Relaxed point defects in GaIn4As5 (R3m)

Each is one defect in a periodic cell, named by the atoms that it adds and removes. Nearby atoms may have rearranged, and its site needn't be the most stable one. Unless it was free, the lattice is the bulk crystal's, which may come from another functional.

One As vacancy (As34Ga7In28, charge -3), relaxed in r2SCAN+rVV10:
69
Lattice="-8.4804 -7.3443 0 2.1201 -11.0164 0 0 -2.4481 17.3551" pbc="T T T"
Ga -6.345 -11.033 0.022
Ga -2.101 -11.036 0.027
Ga -4.217 -7.354 0.009
Ga 0.007 -7.35 -0.001
Ga -2.115 -3.684 0.022
As -6.355 -18.373 2.444
As -4.249 -14.677 2.434
As -6.36 -11.03 2.476
As -2.129 -11.038 2.486
As -4.233 -7.345 2.467
As -0.01 -7.342 2.453
As -2.115 -3.684 2.478
In -6.356 -15.925 3.361
In 0.018 -12.251 3.405
In -6.351 -8.579 3.404
In -2.111 -8.592 3.422
In -4.253 -4.892 3.396
In -4.251 -12.266 3.473
In 0.012 -4.915 3.465
As -6.355 -15.893 5.961
As 0.039 -12.27 6.028
As -6.359 -8.601 6.027
As -4.271 -4.888 6.011
As -4.405 -12.364 6.096
As -2.143 -8.611 6.051
As 0.122 -5.024 6.087
In -4.279 -17.164 6.947
In -2.142 -13.425 6.917
In 0.062 -9.807 6.937
In -2.123 -6.107 6.914
In -4.253 -9.903 6.973
In 0.022 -2.562 6.975
In -6.368 -13.718 7.552
As -2.038 -13.33 9.537
As -2.233 -6.164 9.541
As -4.29 -16.891 9.578
As -4.474 -9.949 9.615
As 0.102 -9.532 9.57
As 0.186 -2.566 9.612
In 0.301 -6.811 10.128
In -4.51 -14.161 10.167
In -6.335 -18.37 10.37
In -2.082 -10.826 10.363
In -4.406 -7.386 10.399
In -2.09 -3.667 10.364
In -6.375 -11.777 10.54
As -4.233 -14.663 12.92
As 0.008 -7.319 12.896
As -6.355 -18.331 13.047
As -2.129 -11.005 13.041
As -2.091 -3.679 13.042
As -6.366 -11.02 13.133
As -4.247 -7.343 13.054
In -2.135 -15.882 13.918
In -6.354 -15.843 13.91
In 0.01 -12.244 13.938
In -2.068 -8.55 13.928
In -4.236 -12.282 13.988
In -6.363 -8.563 13.976
In 0.017 -4.957 14.002
As -6.365 -15.905 16.589
As -2.116 -15.907 16.601
As -4.222 -12.245 16.648
As 0.001 -12.24 16.612
As -6.359 -8.565 16.63
As -2.119 -8.562 16.603
As -0.006 -4.906 16.649
Ga -4.226 -17.133 17.341
Ga -8.468 -9.808 17.353

One As vacancy (As34Ga7In28, charge +1), relaxed in r2SCAN+rVV10:
69
Lattice="-8.4804 -7.3443 0 2.1201 -11.0164 0 0 -2.4481 17.3551" pbc="T T T"
Ga -4.223 -14.71 0.003
Ga -6.348 -11.028 0.016
Ga -2.106 -11.026 0.009
Ga 0.007 -7.354 0.008
Ga 0.002 -0.013 0.003
As -6.363 -18.371 2.454
As -4.22 -14.692 2.458
As -6.361 -11.008 2.469
As -2.092 -11.012 2.459
As -4.227 -7.337 2.453
As -0.005 -7.34 2.462
As -2.141 -3.659 2.456
In -6.349 -15.924 3.318
In -4.217 -12.237 3.327
In -0.009 -4.892 3.342
In 0.015 -12.25 3.398
In -6.343 -8.559 3.357
In -2.114 -8.576 3.375
In -4.227 -4.911 3.391
As -6.349 -15.987 5.973
As -4.158 -12.21 5.981
As 0.016 -12.249 6.036
As -6.359 -8.555 5.991
As -2.125 -8.592 6.009
As -4.21 -4.909 6.026
As -0.055 -4.872 6.005
In -6.336 -13.477 6.46
In -4.197 -17.148 6.949
In -4.256 -9.783 6.943
In -0.007 -9.808 6.944
In -2.08 -13.5 6.962
In -2.115 -6.18 6.974
In 0.037 -2.438 6.957
As -4.289 -17.008 9.569
As -2.23 -13.37 9.572
As -4.376 -9.86 9.567
As 0.133 -9.725 9.567
As -2.03 -6.219 9.594
As 0.041 -2.598 9.576
In -4.598 -14.426 10.405
In -2.093 -10.873 10.442
In -2.223 -3.71 10.431
In -6.283 -18.455 10.485
In -6.367 -11.411 10.455
In -4.3 -7.342 10.486
In 0.316 -7.205 10.468
As -4.28 -14.652 13.036
As -6.371 -18.35 13.103
As -0.007 -14.679 13.067
As -6.376 -11.04 13.076
As -2.136 -11.006 13.072
As -4.261 -7.335 13.099
As 0.026 -7.325 13.086
In -6.344 -15.901 14.029
In -2.13 -15.888 13.957
In -4.251 -12.24 14.024
In -0.015 -12.242 13.992
In -6.377 -8.583 13.988
In -2.118 -8.571 13.97
In -0.007 -4.897 14.028
As -2.138 -15.9 16.616
As -0.005 -12.236 16.638
As -6.361 -8.582 16.637
As -2.113 -8.552 16.622
As -6.357 -15.915 16.664
As -4.238 -12.235 16.66
As -0.01 -4.896 16.659
Ga -4.222 -9.798 17.353
Ga -2.123 -6.125 17.352

One As vacancy (As34Ga7In28, charge -1), relaxed in r2SCAN+rVV10:
69
Lattice="-8.4804 -7.3443 0 2.1201 -11.0164 0 0 -2.4481 17.3551" pbc="T T T"
Ga -6.35 -18.353 0.023
Ga -6.35 -11.04 0.019
Ga -4.229 -7.368 0.002
Ga 0.019 -7.344 0.011
Ga -2.103 -3.687 0.038
As -4.207 -14.7 2.431
As -2.101 -11.031 2.447
As -6.339 -18.346 2.469
As -6.357 -11.037 2.473
As -4.221 -7.357 2.459
As 0.009 -7.344 2.477
As -2.068 -3.697 2.521
In -6.329 -15.899 3.382
In -4.219 -12.264 3.363
In 0.033 -12.246 3.382
In -6.337 -8.587 3.371
In -2.102 -8.599 3.406
In -4.212 -4.911 3.401
In 0.075 -4.949 3.539
As -6.288 -15.915 6.005
As -4.2 -12.28 5.982
As 0.098 -12.226 6.009
As -6.324 -8.644 5.991
As -2.096 -8.609 6.042
As -4.193 -4.911 6.029
As 0.222 -5.06 6.227
In -4.202 -17.231 6.897
In -2.031 -13.438 6.883
In 0.046 -2.547 6.941
In -4.209 -9.868 6.962
In 0.086 -9.777 6.972
In -2.062 -6.148 6.961
In -5.996 -13.659 7.356
As -4.254 -17.094 9.519
As -2.122 -13.286 9.506
As -4.528 -10.029 9.591
As 0.084 -9.451 9.604
As -2.22 -6.219 9.587
As -0.086 -2.452 9.563
In -4.495 -14.447 9.904
In -6.392 -18.316 10.426
In -2.106 -10.795 10.402
In -2.256 -3.708 10.397
In -6.734 -11.5 10.486
In -4.374 -7.506 10.455
In 0.229 -6.802 10.475
As -4.331 -14.622 12.743
As -6.382 -18.324 13.069
As -0.02 -14.67 13.051
As -6.424 -11.019 13.09
As -2.159 -10.988 13.054
As -4.281 -7.337 13.082
As -0.037 -7.318 13.087
In -6.34 -15.848 13.93
In -2.205 -15.849 13.857
In -4.283 -12.28 13.928
In -0.021 -12.221 13.962
In -6.396 -8.571 13.978
In -2.141 -8.562 13.997
In -0.036 -4.907 14.061
As -6.348 -15.903 16.6
As -2.131 -15.901 16.567
As -4.244 -12.254 16.603
As -0.003 -12.228 16.624
As -6.361 -8.573 16.628
As -2.122 -8.563 16.645
As -0.009 -4.884 16.688
Ga -4.218 -17.142 17.335
Ga -2.111 -13.48 17.349

One As vacancy (As34Ga7In28, charge -2, atomic moments summing to 0.6 μB), relaxed in r2SCAN+rVV10:
69
Lattice="-8.4804 -7.3443 0 2.1201 -11.0164 0 0 -2.4481 17.3551" pbc="T T T"
Ga -6.345 -11.037 0.018
Ga -2.101 -11.034 0.009
Ga -4.219 -7.362 0.005
Ga 0.014 -7.352 0.008
Ga -8.466 -7.349 0.013
Ga -2.108 -3.684 0.027
As -4.218 -14.695 2.429
As -6.339 -18.361 2.459
As -6.352 -11.035 2.472
As -2.102 -11.036 2.465
As -4.22 -7.353 2.462
As 0.008 -7.345 2.468
As -2.085 -3.691 2.496
In -6.333 -15.913 3.376
In -4.222 -12.268 3.402
In 0.036 -12.252 3.397
In -6.335 -8.586 3.389
In -2.098 -8.599 3.411
In -4.222 -4.905 3.4
In 0.048 -4.931 3.501
As -6.308 -15.907 5.987
As -4.285 -12.326 6.02
As 0.079 -12.244 6.023
As -6.332 -8.623 6.012
As -2.112 -8.613 6.044
As -4.222 -4.901 6.022
As 0.169 -5.041 6.155
In -4.227 -17.199 6.933
In -2.075 -13.433 6.902
In -2.087 -6.136 6.941
In -4.223 -9.894 6.96
In 0.083 -9.786 6.954
In 0.043 -2.551 6.96
In -6.169 -13.666 7.428
As -2.097 -13.303 9.523
As -4.262 -16.974 9.556
As -4.504 -10.005 9.597
As 0.096 -9.481 9.586
As -2.233 -6.2 9.566
As 0.039 -2.506 9.593
In -4.557 -14.273 10.035
In 0.25 -6.812 10.344
In -6.355 -18.331 10.396
In -2.092 -10.809 10.385
In -4.4 -7.459 10.427
In -2.192 -3.689 10.375
In -6.583 -11.641 10.494
As -4.291 -14.642 12.836
As -0.007 -14.682 13.042
As -2.155 -10.994 13.049
As -0.027 -7.32 13.012
As -6.378 -18.323 13.056
As -6.402 -11.024 13.1
As -4.276 -7.341 13.067
In -2.183 -15.863 13.889
In -6.351 -15.845 13.931
In -0.013 -12.231 13.945
In -4.269 -12.282 13.959
In -6.393 -8.57 13.97
In -2.123 -8.557 13.969
In -0.02 -4.924 14.032
As -6.357 -15.907 16.6
As -2.123 -15.904 16.584
As -4.23 -12.249 16.624
As 0.002 -12.237 16.614
As -6.359 -8.573 16.624
As -2.118 -8.564 16.629
As -0.004 -4.894 16.669
Ga -4.219 -17.142 17.335

One Ga vacancy (As35Ga6In28, charge -3), loosely relaxed in r2SCAN+rVV10:
69
Lattice="-8.4804 -7.3443 0 2.1201 -11.0164 0 0 -2.4481 17.3551" pbc="T T T"
As -6.361 -18.354 1.977
As -4.262 -14.69 2.448
As -6.359 -10.997 2.446
As -2.12 -11.031 2.441
As -4.247 -7.35 2.444
As 0.019 -7.35 2.448
As -2.124 -3.655 2.45
In 0.147 -12.159 3.242
In -6.497 -8.482 3.245
In -6.353 -16.088 3.257
In -4.244 -12.246 3.341
In -2.112 -8.579 3.326
In -4.239 -4.896 3.329
In 0.009 -4.903 3.328
As -6.366 -15.919 5.939
As 0.008 -12.234 5.927
As -6.372 -8.556 5.928
As -4.242 -12.24 5.994
As -2.113 -8.568 5.989
As -4.249 -4.901 5.99
As 0 -4.89 5.987
In -4.256 -17.15 6.906
In -6.358 -13.485 6.895
In -2.095 -13.466 6.887
In -4.251 -9.784 6.884
In 0.021 -9.812 6.904
In -2.113 -6.124 6.91
In 0.007 -2.434 6.893
As -4.254 -17.133 9.548
As -6.362 -13.457 9.537
As -2.115 -13.459 9.532
As -4.262 -9.779 9.528
As 0.003 -9.794 9.544
As -2.119 -6.107 9.548
As -0.005 -2.437 9.534
In -6.358 -18.372 10.52
In -4.233 -14.687 10.482
In -6.367 -11.015 10.5
In -2.129 -11.012 10.466
In -4.236 -7.341 10.481
In 0.007 -7.35 10.479
In -2.11 -3.665 10.504
As -6.365 -18.391 13.137
As -4.246 -14.679 13.105
As 0.021 -14.667 13.121
As -6.4 -10.994 13.12
As -2.135 -11.018 13.083
As -4.25 -7.333 13.097
As 0.007 -7.336 13.094
In -6.358 -15.939 14.045
In -2.098 -15.902 14.043
In -4.266 -12.224 14.042
In -2.114 -8.571 14.02
In -0.031 -12.232 14.141
In -0.001 -4.923 14.15
In -6.332 -8.561 14.154
As -6.332 -15.975 16.674
As -2.086 -15.855 16.673
As 0.025 -12.28 16.746
As -4.328 -12.224 16.672
As -2.104 -8.57 16.65
As -6.403 -8.594 16.758
As -0.004 -4.822 16.755
Ga -4.133 -17.201 17.318
Ga -6.467 -13.527 17.318
Ga -2.14 -13.365 17.314
Ga -0.023 -9.865 17.32
Ga -4.259 -9.732 17.318
Ga -2.027 -6.132 17.32

One Ga vacancy (As35Ga6In28, charge -2, atomic moments summing to 0.6 μB), loosely relaxed in r2SCAN+rVV10:
69
Lattice="-8.4804 -7.3443 0 2.1201 -11.0164 0 0 -2.4481 17.3551" pbc="T T T"
Ga -4.169 -14.716 0.007
As -6.322 -18.374 1.888
As -2.117 -11.029 2.438
As -4.269 -14.692 2.473
As -6.35 -10.997 2.451
As 0.031 -7.359 2.454
As -4.224 -7.339 2.454
As -2.101 -3.649 2.459
In 0.155 -12.132 3.231
In -6.48 -8.468 3.246
In -6.358 -16.121 3.266
In -2.104 -8.578 3.348
In -4.234 -4.88 3.348
In -4.24 -12.237 3.37
In 0.02 -4.905 3.353
As -6.366 -15.925 5.937
As 0.016 -12.224 5.91
As -6.373 -8.548 5.922
As -4.24 -12.236 6.007
As -2.111 -8.565 5.999
As -4.244 -4.896 5.998
As -0.001 -4.888 5.999
In -4.255 -17.145 6.91
In -6.359 -13.49 6.891
In -2.087 -13.459 6.885
In -4.255 -9.775 6.886
In 0.02 -9.811 6.912
In -2.115 -6.124 6.922
In 0.005 -2.426 6.889
As -4.252 -17.133 9.549
As -6.361 -13.461 9.532
As -2.11 -13.456 9.527
As -4.261 -9.777 9.527
As 0.003 -9.794 9.547
As -0.007 -2.436 9.528
As -2.124 -6.11 9.558
In -6.358 -18.372 10.511
In -4.23 -14.685 10.471
In -6.369 -11.016 10.479
In -2.13 -11.012 10.46
In -4.243 -7.345 10.488
In 0.008 -7.349 10.473
In -2.11 -3.665 10.496
As -6.378 -18.394 13.131
As -4.247 -14.682 13.097
As 0.011 -14.675 13.117
As -6.401 -11.009 13.103
As -2.139 -11.023 13.08
As -4.261 -7.343 13.112
As 0.004 -7.344 13.091
In -6.359 -15.941 14.033
In -2.11 -15.909 14.038
In -4.268 -12.229 14.033
In -2.118 -8.577 14.012
In -0.04 -12.241 14.13
In -6.361 -8.585 14.132
In -0.007 -4.925 14.124
As -2.1 -8.558 16.646
As -6.351 -15.972 16.664
As -2.098 -15.866 16.671
As 0.019 -12.282 16.74
As -4.321 -12.224 16.667
As -0.007 -4.862 16.736
As -6.372 -8.57 16.754
Ga -6.449 -13.519 17.336
Ga -2.147 -13.364 17.32
Ga -0.034 -9.859 17.339
Ga -4.249 -9.738 17.34
Ga -2.062 -6.124 17.346

One In vacancy (As35Ga7In27, charge -3), relaxed in r2SCAN+rVV10:
69
Lattice="-8.4804 -7.3443 0 2.1201 -11.0164 0 0 -2.4481 17.3551" pbc="T T T"
Ga -4.237 -14.705 0.008
Ga 0.019 -7.36 0.01
Ga -8.469 -7.346 0.003
Ga -2.112 -3.685 0.007
As -6.359 -11.01 2.448
As -2.115 -11.011 2.448
As -6.363 -18.359 2.46
As -4.242 -14.688 2.466
As -4.245 -7.347 2.451
As 0.004 -7.337 2.468
As -2.127 -3.669 2.466
In -6.355 -15.921 3.425
In -4.231 -12.239 3.398
In 0.005 -12.242 3.42
In -6.358 -8.572 3.415
In -2.111 -8.571 3.404
In -4.24 -4.911 3.413
In 0.009 -4.889 3.407
As -6.362 -15.949 6.042
As -4.243 -12.236 6.024
As 0.021 -12.234 6.037
As -6.399 -8.552 6.034
As -2.109 -8.583 6.027
As -4.266 -4.911 6.036
As 0.004 -4.875 6.028
In -2.111 -6.128 6.949
In -6.361 -13.497 6.956
In -2.097 -13.471 6.961
In -4.26 -9.776 6.957
In -4.236 -17.148 7.112
In -0.003 -9.807 7.091
In 0.005 -2.463 7.106
As -6.358 -13.453 9.578
As -2.128 -13.475 9.585
As -4.244 -9.762 9.58
As -2.102 -6.113 9.573
As -4.598 -17.343 9.693
As 0.326 -10.01 9.672
As 0.003 -2.022 9.68
In -4.235 -14.848 10.372
In -6.488 -10.944 10.362
In -2.011 -10.946 10.362
In 0.009 -7.515 10.358
In -4.357 -7.238 10.366
In -1.96 -3.599 10.359
As -6.359 -18.353 12.696
As -4.275 -14.699 13.049
As 0 -14.657 13.04
As -6.362 -10.981 13.04
As -2.097 -11.03 13.039
As 0.026 -7.355 13.038
As -4.259 -7.347 13.042
In -6.358 -16.068 13.92
In -2.115 -15.909 13.932
In -4.238 -12.242 13.922
In 0.139 -12.17 13.909
In -2.111 -8.575 13.927
In -6.479 -8.492 13.908
In 0.007 -4.901 13.927
As -6.365 -15.914 16.6
As -2.126 -15.909 16.609
As -4.245 -12.237 16.597
As 0.003 -12.231 16.594
As -6.367 -8.559 16.594
As -2.118 -8.565 16.607
As -0.006 -4.891 16.606
Ga -6.351 -13.482 17.341
Ga -2.103 -13.471 17.34
Ga -4.231 -9.8 17.342

One In vacancy (As35Ga7In27, charge -2, atomic moments summing to 0.6 μB), relaxed in r2SCAN+rVV10:
69
Lattice="-8.4804 -7.3443 0 2.1201 -11.0164 0 0 -2.4481 17.3551" pbc="T T T"
Ga -4.234 -14.704 0.009
Ga 0.02 -7.356 0.015
Ga -2.112 -3.687 0.007
As -6.359 -11.016 2.443
As -2.115 -11.009 2.447
As -4.24 -7.348 2.445
As -6.365 -18.359 2.453
As -4.241 -14.689 2.466
As 0.005 -7.332 2.473
As -2.131 -3.672 2.467
In -6.356 -15.922 3.412
In -4.23 -12.24 3.387
In 0.004 -12.244 3.404
In -6.356 -8.574 3.382
In -2.109 -8.571 3.397
In -4.245 -4.917 3.408
In 0.007 -4.884 3.404
As -6.376 -15.949 6.035
As -4.242 -12.237 6.017
As 0.005 -12.23 6.026
As -6.385 -8.557 6.002
As -2.109 -8.577 6.025
As -4.274 -4.919 6.039
As 0.001 -4.87 6.034
In -6.359 -13.497 6.939
In -2.105 -13.481 6.95
In -4.255 -9.78 6.944
In -2.116 -6.126 6.945
In 0.007 -2.436 7.048
In -4.254 -17.165 7.076
In -0.013 -9.809 7.081
As -6.396 -13.453 9.567
As -2.161 -13.493 9.578
As -4.204 -9.75 9.57
As -2.092 -6.085 9.574
As 0.031 -2.071 9.646
As -4.603 -17.367 9.669
As 0.347 -10.03 9.66
In -4.293 -14.833 10.418
In -1.997 -10.953 10.38
In -6.418 -10.926 10.407
In -0.013 -7.524 10.388
In -4.355 -7.229 10.386
In -2.016 -3.567 10.417
As -6.349 -18.358 12.677
As -2.089 -11.032 13.043
As 0.031 -7.366 13.047
As -4.253 -7.345 13.047
As -4.279 -14.706 13.069
As 0.011 -14.644 13.069
As -6.354 -10.974 13.06
In -6.362 -16.086 13.935
In -2.112 -15.91 13.942
In -4.23 -12.238 13.934
In 0.15 -12.149 13.926
In -2.111 -8.577 13.939
In -6.479 -8.475 13.923
In 0.014 -4.907 13.936
As -6.363 -15.918 16.606
As -2.123 -15.907 16.613
As -4.243 -12.238 16.602
As 0.005 -12.224 16.601
As -6.366 -8.557 16.599
As -2.116 -8.566 16.61
As -0.006 -4.891 16.609
Ga -6.352 -13.483 17.336
Ga -2.1 -13.469 17.339
Ga -4.228 -9.799 17.337
Ga -8.47 -9.792 17.352

One interstitial As atom (As36Ga7In28, charge +1), relaxed in r2SCAN+rVV10:
71
Lattice="-8.4804 -7.3443 0 2.1201 -11.0164 0 0 -2.4481 17.3551" pbc="T T T"
Ga -4.151 -14.501 0.047
Ga -6.421 -11.009 0.031
Ga -2.285 -11.023 0.014
Ga 0.081 -7.352 0.046
Ga -2.27 -3.806 0.016
Ga -4.056 -7.398 0.071
Ga -7.73 -6.925 0.379
As -2.154 -10.995 2.44
As -2.131 -3.696 2.436
As -4.218 -14.636 2.477
As -6.393 -11 2.468
As 0.018 -7.362 2.481
As -4.205 -7.344 2.497
As -6.281 -18.293 2.62
In -0.017 -12.248 3.254
In -4.256 -12.208 3.401
In -2.094 -8.581 3.413
In -4.243 -4.893 3.395
In -0.006 -4.913 3.381
In -6.314 -15.818 3.474
In -6.285 -8.59 3.454
As -0.014 -12.249 5.895
As -4.278 -12.224 6.008
As -6.383 -8.566 6.049
As -2.137 -8.588 6.022
As -4.271 -4.905 6.005
As -0.037 -4.898 6
As -6.375 -15.882 6.071
In -4.255 -17.14 6.949
In -2.131 -13.461 6.852
In -6.388 -13.434 6.949
In -4.262 -9.797 6.937
In -0.005 -9.842 6.88
In -2.145 -6.143 6.902
In -0.039 -2.454 6.897
As -2.18 -13.486 9.474
As -0.03 -9.872 9.499
As -4.318 -9.799 9.545
As -2.169 -6.159 9.518
As -0.059 -2.467 9.524
As -4.283 -17.162 9.57
As -6.411 -13.466 9.562
In -4.28 -14.709 10.427
In -2.188 -11.047 10.365
In -0.042 -7.425 10.35
In -2.187 -3.708 10.377
In -6.388 -18.407 10.481
In -6.423 -11.03 10.473
In -4.27 -7.37 10.468
As -0.108 -14.721 12.992
As -2.315 -11.022 12.979
As -0.074 -7.512 12.969
As -6.446 -18.416 13.12
As -4.319 -14.721 13.058
As -6.483 -11.062 13.109
As -4.341 -7.394 13.093
In -0.201 -12.235 13.836
In -0.128 -5.078 13.792
In -2.192 -15.954 13.941
In -6.407 -15.963 13.986
In -4.351 -12.298 13.981
In -2.205 -8.623 13.968
In -6.452 -8.637 14.063
As -0.583 -2.794 15.948
As -0.323 -12.206 16.517
As -0.2 -5.216 16.476
As -6.349 -15.906 16.635
As -2.116 -15.834 16.591
As -4.355 -12.232 16.628
As -2.035 -8.651 16.612
As -5.89 -8.306 16.652

One interstitial As atom (As36Ga7In28, charge +3), relaxed in r2SCAN+rVV10:
71
Lattice="-8.4804 -7.3443 0 2.1201 -11.0164 0 0 -2.4481 17.3551" pbc="T T T"
Ga -4.229 -14.71 0.016
Ga -6.359 -11.04 0.007
Ga -2.119 -11.036 0.014
Ga -8.471 -7.36 0.005
Ga -4.229 -7.362 0.007
Ga 0.004 -7.357 0.016
Ga -2.108 -3.693 0.009
As -6.363 -18.364 2.445
As -2.128 -11.019 2.448
As -4.233 -7.342 2.445
As -4.243 -14.69 2.455
As -6.341 -11.013 2.462
As -0.004 -7.364 2.472
As -2.14 -3.657 2.466
In 0.002 -4.899 3.23
In -6.345 -15.929 3.322
In -4.223 -12.258 3.336
In 0 -12.227 3.326
In -6.351 -8.561 3.301
In -2.129 -8.587 3.328
In -4.247 -4.91 3.33
As -6.291 -8.562 5.932
As -6.372 -15.972 5.954
As -4.191 -12.24 5.967
As -0.044 -12.22 5.958
As -2.12 -8.638 5.959
As -4.276 -4.88 5.965
As -0.002 -4.902 6.031
In -6.234 -13.553 6.812
In -2.234 -6.221 6.804
In 0.02 -2.301 6.773
In -4.24 -17.162 6.854
In -2.098 -13.489 6.905
In -4.232 -9.828 6.898
In 0.006 -9.806 6.906
As -0.033 -4.853 8.659
As -4.294 -17.179 9.494
As -6.368 -13.443 9.534
As -2.18 -13.439 9.526
As -0.027 -9.84 9.529
As -4.161 -9.746 9.516
As -2.112 -6.107 9.545
As 0.033 -2.443 9.506
In -4.16 -14.782 10.543
In -2.12 -11.026 10.54
In -6.394 -18.256 10.6
In -6.206 -10.951 10.569
In 0.004 -7.46 10.581
In -4.363 -7.366 10.557
In -2.228 -3.585 10.586
As -4.263 -14.697 13.128
As -6.361 -11.015 13.15
As -2.135 -11.022 13.133
As -4.226 -7.33 13.136
As -6.366 -18.396 13.17
As -0.006 -14.683 13.165
As 0.001 -7.348 13.162
In -2.112 -8.589 14.048
In 0.005 -4.902 14.044
In -6.361 -15.94 14.056
In -2.129 -15.912 14.055
In -4.24 -12.255 14.051
In -0.028 -12.243 14.075
In -6.331 -8.578 14.055
As -6.365 -15.925 16.68
As -2.124 -15.918 16.676
As -4.249 -12.249 16.673
As -0.008 -12.243 16.689
As -6.358 -8.572 16.673
As -2.122 -8.571 16.669
As -0.003 -4.902 16.668

One interstitial As atom (As36Ga7In28, charge -1), loosely relaxed in r2SCAN+rVV10:
71
Lattice="-8.4804 -7.3443 0 2.1201 -11.0164 0 0 -2.4481 17.3551" pbc="T T T"
Ga -6.086 -11.104 0.014
Ga -2.1 -10.95 0.008
Ga -0.138 -7.131 0.01
Ga -2.356 -3.468 0.023
Ga 1.999 -10.725 0.147
As -6.328 -10.972 2.448
As -4.249 -7.297 2.43
As -2.128 -3.622 2.443
As -4.258 -14.65 2.451
As -2.126 -10.972 2.456
As -0.02 -7.279 2.459
As -6.361 -18.273 2.559
In -0.007 -12.208 3.346
In -2.129 -8.524 3.35
In -4.247 -4.857 3.348
In 0.017 -4.841 3.331
In -6.365 -15.827 3.418
In -4.229 -12.212 3.374
In -6.339 -8.531 3.361
As -6.389 -15.863 6.033
As -0.023 -12.254 5.97
As -4.254 -12.215 5.997
As -6.374 -8.55 5.994
As -2.138 -8.543 5.975
As -4.274 -4.875 5.976
As -0.014 -4.861 5.968
In -4.261 -17.125 6.91
In -2.14 -13.458 6.913
In -6.374 -13.418 6.93
In -4.242 -9.774 6.913
In -0.02 -9.817 6.851
In -2.136 -6.096 6.875
In -0.009 -2.435 6.912
As -4.273 -17.134 9.538
As -6.4 -13.45 9.542
As -2.172 -13.466 9.53
As -0.032 -9.87 9.46
As -4.255 -9.783 9.539
As -2.159 -6.101 9.492
As -0.042 -2.458 9.534
In -0.05 -7.426 10.302
In -6.38 -11.004 10.45
In -6.379 -18.381 10.456
In -4.282 -14.694 10.464
In -2.143 -11.032 10.476
In -4.254 -7.336 10.456
In -2.175 -3.67 10.467
As -0.027 -7.444 12.891
As -6.391 -18.363 13.08
As -4.271 -14.696 13.087
As -6.324 -10.977 13.071
As -2.102 -11.022 13.098
As -4.263 -7.332 13.085
As -2.088 -3.704 13.077
In 0.116 -5.023 13.854
In -6.405 -15.917 14.016
In -2.12 -15.902 14.019
In -4.223 -12.252 13.991
In -2.124 -8.557 13.998
In -6.389 -8.546 14.022
In 0.015 -12.285 14.061
As 0.291 -6.074 16.268
As -1.082 -4.023 16.353
As -4.156 -12.185 16.63
As -2.261 -8.384 16.641
As -6.367 -16.018 16.667
As -2.376 -15.853 16.653
As -0.109 -11.984 16.694
As -6.408 -8.588 16.661
Ga -4.26 -9.751 17.331
Ga -4.333 -17.201 17.352

One interstitial As atom (As36Ga7In28, charge -3), loosely relaxed in r2SCAN+rVV10:
71
Lattice="-8.4804 -7.3443 0 2.1201 -11.0164 0 0 -2.4481 17.3551" pbc="T T T"
Ga -2.734 -3.494 0.019
As -6.36 -18.431 2.41
As -4.299 -14.781 2.384
As -6.266 -11.022 2.401
As -2.068 -10.976 2.393
As -4.245 -7.349 2.408
As -0.044 -7.26 2.377
As -2.201 -3.66 2.43
In -4.174 -12.305 3.243
In -6.435 -15.945 3.258
In -6.34 -8.592 3.338
In -2.107 -8.549 3.328
In 0.015 -4.836 3.256
In -0.003 -12.249 3.356
In -4.281 -4.923 3.355
As -6.395 -15.92 5.92
As -4.211 -12.257 5.917
As -0.008 -4.854 5.922
As -0.007 -12.238 5.999
As -6.357 -8.573 5.983
As -2.122 -8.543 5.975
As -4.253 -4.898 5.993
In -6.359 -13.461 6.823
In -4.264 -17.136 6.878
In -2.118 -13.474 6.926
In -4.223 -9.819 6.877
In -0.005 -9.792 6.905
In -2.101 -6.101 6.906
In 0.005 -2.445 6.923
As -4.249 -17.114 9.503
As -6.375 -13.459 9.464
As -2.101 -13.466 9.545
As -4.234 -9.794 9.513
As 0.007 -9.784 9.527
As -2.118 -6.067 9.535
As -0.023 -2.449 9.545
In -4.248 -14.666 10.439
In -6.36 -11.026 10.438
In -4.233 -7.337 10.427
In -6.339 -18.361 10.463
In -2.105 -11.017 10.467
In -0.005 -7.337 10.453
In -2.116 -3.655 10.617
As -4.279 -7.301 13.049
As -6.354 -18.338 13.073
As -4.24 -14.667 13.052
As -6.375 -11.048 13.055
As -2.083 -10.984 13.08
As -0.006 -7.318 13.071
As -0.004 -14.675 13.258
In -6.353 -15.891 14.04
In -4.206 -12.222 13.974
In -6.362 -8.605 13.978
In -2.152 -8.523 13.986
In -2.186 -15.926 14.182
In 0.03 -12.166 14.189
In 0.052 -4.93 14.201
As -0.041 -14.78 16.452
As -3.887 -12.205 16.601
As -6.529 -8.915 16.605
As -2.354 -8.296 16.618
As -2.829 -16.037 16.719
As -6.332 -15.864 16.684
As 0.254 -11.588 16.73
As 0.449 -5.398 16.746
Ga -4.568 -17.566 17.255
Ga -5.835 -13.514 17.296
Ga -1.609 -13.113 17.32
Ga -4.255 -9.809 17.284
Ga -0.152 -9.288 17.252
Ga 0.035 -3.035 17.332
